Relaxed structures: R-3m PtCoO2(11-20) on Fm-3m LaSb(100)

3 cells of PtCoO2(11-20) on 4 of LaSb(100), with [2-201] along [001]; the film is strained by +2.1% and −3.6% in the plane and +0.5% along its normal. The learned potential PET-MAD placed the film on the substrate, for up to three pairs of terminations. DFT then relaxed up to 6 Å on each side of the interface, with the rest of the substrate held and the rest of the film rigid, and the same atoms of each slab alone.

The interface (27 Co, 16 La, 54 O, 27 Pt and 16 Sb atoms), relaxed in r2SCAN+rVV10:
140
Lattice="4.6235 4.6235 0 -9.2471 9.2471 0 0 0 38.4" pbc="T T F"
Sb -0.004 0.015 7.54
Sb -4.627 4.638 7.54
Sb -0.004 4.638 7.54
Sb -4.627 9.261 7.54
La -2.312 2.329 7.701
La 2.312 2.33 7.701
La -6.935 6.953 7.701
La -2.312 6.953 7.701
La 0.005 0.013 10.829
La -4.619 4.637 10.829
La 0.005 4.637 10.829
La -4.619 9.26 10.829
Sb -2.316 2.323 10.859
Sb 2.307 2.323 10.859
Sb -6.94 6.946 10.859
Sb -2.316 6.946 10.859
Sb 0.074 4.655 14.036
La -2.331 6.933 14.036
Sb -0.047 9.275 14.037
La -2.269 2.383 14.083
La 2.342 2.361 14.072
Sb 0.023 0.054 14.164
Sb -4.658 9.279 14.193
La -2.346 11.587 14.192
Sb -2.344 6.699 17.149
Sb -2.153 2.582 17.256
La 0.232 4.915 17.32
La -0.141 9.024 17.336
La 0.058 0.308 17.587
La -4.488 8.944 17.583
Sb -2.426 11.627 17.659
Sb 2.397 2.539 18.355
Co 2.391 5.916 19.518
O -0.418 1.653 19.627
O 0.551 5.53 19.6
O -4.024 7.231 19.622
Co -2.186 7.545 19.556
O -0.344 7.985 19.599
Co -6.831 9.129 19.58
O -8.625 8.705 19.68
O -4.999 9.509 19.7
Pt -4.437 11.413 19.684
Pt 0.072 3.56 19.765
Pt -4.488 5.323 19.845
O -1.712 6.377 21.024
Co 0.114 6.766 20.968
O 1.946 7.146 21.008
Co -4.496 8.316 21.046
O -2.659 8.703 21.05
Co 0.093 0.585 21.059
Pt 2.436 2.889 21.139
Pt -2.179 4.442 21.052
O 2.884 4.812 21.068
O -6.335 7.915 21.056
O -7.306 10.225 21.093
Pt -2.192 10.623 21.097
O 0.578 5.61 22.448
Co 2.409 5.997 22.445
O -0.384 1.76 22.48
Pt 0.095 3.689 22.516
Pt -4.501 5.216 22.542
O -4.021 7.143 22.48
Co -2.187 7.532 22.451
O -0.354 7.919 22.454
O -8.652 8.68 22.49
Co -6.82 9.065 22.473
O -4.99 9.463 22.49
Pt -4.505 11.381 22.512
Co 0.106 0.597 23.884
Pt 2.415 2.913 23.876
Pt -2.198 4.451 23.885
O 2.894 4.836 23.877
O -1.718 6.373 23.878
Co 0.112 6.762 23.868
O 1.941 7.153 23.877
O -6.34 7.91 23.892
Co -4.507 8.302 23.884
O -2.676 8.691 23.88
O -7.308 10.234 23.886
Pt -2.206 10.615 23.893
O -0.368 1.762 25.298
Pt 0.109 3.681 25.299
Pt -4.514 5.222 25.299
O 0.591 5.598 25.298
Co 2.423 5.992 25.298
O -4.032 7.139 25.298
Co -2.2 7.533 25.298
O -0.368 7.927 25.298
O -8.656 8.68 25.298
Co -6.824 9.074 25.298
O -4.992 9.468 25.298
Pt -4.514 11.386 25.299
Co 0.111 0.597 26.705
Pt 2.422 2.91 26.677
Pt -2.202 4.451 26.677
O 2.903 4.835 26.701
O -1.72 6.376 26.701
Co 0.111 6.762 26.705
O 1.944 7.15 26.7
O -6.344 7.917 26.701
Co -4.512 8.303 26.705
O -2.679 8.691 26.7
O -7.303 10.232 26.7
Pt -2.202 10.616 26.677
Pt 0.11 3.681 28.046
Pt -4.513 5.222 28.046
Pt -4.513 11.387 28.046
O -0.367 1.756 28.101
O 0.592 5.606 28.102
Co 2.424 5.992 28.107
O -4.031 7.147 28.102
Co -2.2 7.533 28.107
O -0.367 7.921 28.101
O -8.655 8.688 28.102
Co -6.823 9.075 28.107
O -4.991 9.462 28.101
Pt 2.424 2.911 29.531
Pt -2.199 4.453 29.531
O 2.924 4.814 29.522
O -1.7 6.356 29.522
O 1.926 7.173 29.519
O -6.323 7.897 29.522
O -2.698 8.714 29.519
O -7.321 10.255 29.519
Pt -2.199 10.617 29.531
Co 0.112 0.599 29.572
Co 0.112 6.763 29.572
Co -4.511 8.305 29.572
Pt 0.116 3.68 30.724
Pt -4.508 5.221 30.724
Pt -4.508 11.386 30.724
O -0.413 1.808 30.896
O 0.64 5.552 30.896
Co 2.426 5.996 30.858
O -3.984 7.093 30.896
Co -2.198 7.537 30.858
O -0.413 7.973 30.896
O -8.607 8.634 30.896
Co -6.821 9.078 30.858
O -5.037 9.514 30.896

The strained slab of R-3m PtCoO2(11-20) alone (27 Co, 54 O and 27 Pt atoms), relaxed in r2SCAN+rVV10:
108
Lattice="4.6235 4.6235 0 -9.2471 9.2471 0 0 0 25.6" pbc="T T F"
O -0.41 1.824 7.16
O 0.642 5.591 7.16
Co 2.428 6.018 7.218
O -3.981 7.132 7.16
Co -2.195 7.56 7.218
O -0.41 7.989 7.16
O -8.604 8.673 7.161
Co -6.818 9.101 7.218
O -5.033 9.53 7.16
Pt 0.117 3.707 7.345
Pt -4.506 5.249 7.345
Pt -4.506 11.413 7.345
Co 0.117 0.625 8.499
Pt 2.429 2.937 8.537
Pt -2.195 4.478 8.537
Co 0.117 6.79 8.499
Co -4.507 8.331 8.499
Pt -2.195 10.642 8.537
O 2.922 4.848 8.556
O -1.702 6.389 8.557
O 1.935 7.191 8.556
O -6.325 7.93 8.556
O -2.689 8.732 8.556
O -7.312 10.273 8.556
O -0.366 1.786 9.984
Pt 0.116 3.707 10.037
Pt -4.507 5.248 10.037
O 0.598 5.629 9.984
Co 2.428 6.019 9.977
O -4.026 7.17 9.984
Co -2.196 7.56 9.977
O -0.366 7.95 9.984
O -8.649 8.711 9.984
Co -6.819 9.101 9.977
O -4.99 9.492 9.984
Pt -4.507 11.413 10.037
Co 0.116 0.625 11.383
Pt 2.428 2.937 11.389
Pt -2.196 4.478 11.389
O 2.908 4.857 11.388
O -1.716 6.398 11.388
Co 0.116 6.79 11.383
O 1.948 7.181 11.388
O -6.339 7.939 11.388
Co -4.507 8.331 11.383
O -2.676 8.722 11.388
O -7.299 10.263 11.388
Pt -2.196 10.643 11.389
O -0.364 1.789 12.803
Pt 0.114 3.708 12.804
Pt -4.51 5.249 12.804
O 0.596 5.625 12.804
Co 2.428 6.018 12.803
O -4.028 7.166 12.804
Co -2.196 7.56 12.803
O -0.364 7.954 12.803
O -8.651 8.707 12.804
Co -6.819 9.101 12.803
O -4.987 9.495 12.803
Pt -4.51 11.413 12.804
Co 0.116 0.624 14.21
Pt 2.426 2.937 14.183
Pt -2.197 4.478 14.183
O 2.907 4.862 14.206
O -1.716 6.403 14.206
Co 0.116 6.789 14.21
O 1.949 7.177 14.205
O -6.34 7.944 14.206
Co -4.508 8.33 14.21
O -2.675 8.718 14.205
O -7.298 10.259 14.205
Pt -2.198 10.643 14.183
O -0.363 1.783 15.607
Pt 0.115 3.708 15.551
Pt -4.509 5.249 15.551
O 0.597 5.633 15.608
Co 2.428 6.019 15.612
O -4.027 7.174 15.608
Co -2.196 7.56 15.612
O -0.363 7.948 15.607
O -8.65 8.715 15.608
Co -6.819 9.102 15.612
O -4.986 9.489 15.607
Pt -4.509 11.414 15.551
Pt 2.429 2.938 17.036
Pt -2.195 4.479 17.036
O 2.928 4.841 17.027
O -1.695 6.382 17.027
O 1.93 7.2 17.025
O -6.319 7.924 17.027
O -2.693 8.741 17.025
O -7.317 10.282 17.025
Pt -2.195 10.644 17.036
Co 0.117 0.626 17.078
Co 0.117 6.79 17.078
Co -4.507 8.332 17.078
Pt 0.12 3.707 18.229
Pt -4.503 5.248 18.229
Pt -4.503 11.413 18.229
O -0.409 1.835 18.401
O 0.644 5.579 18.401
Co 2.43 6.023 18.363
O -3.979 7.12 18.401
Co -2.193 7.564 18.363
O -0.409 7.999 18.401
O -8.603 8.661 18.401
Co -6.817 9.105 18.363
O -5.032 9.541 18.401
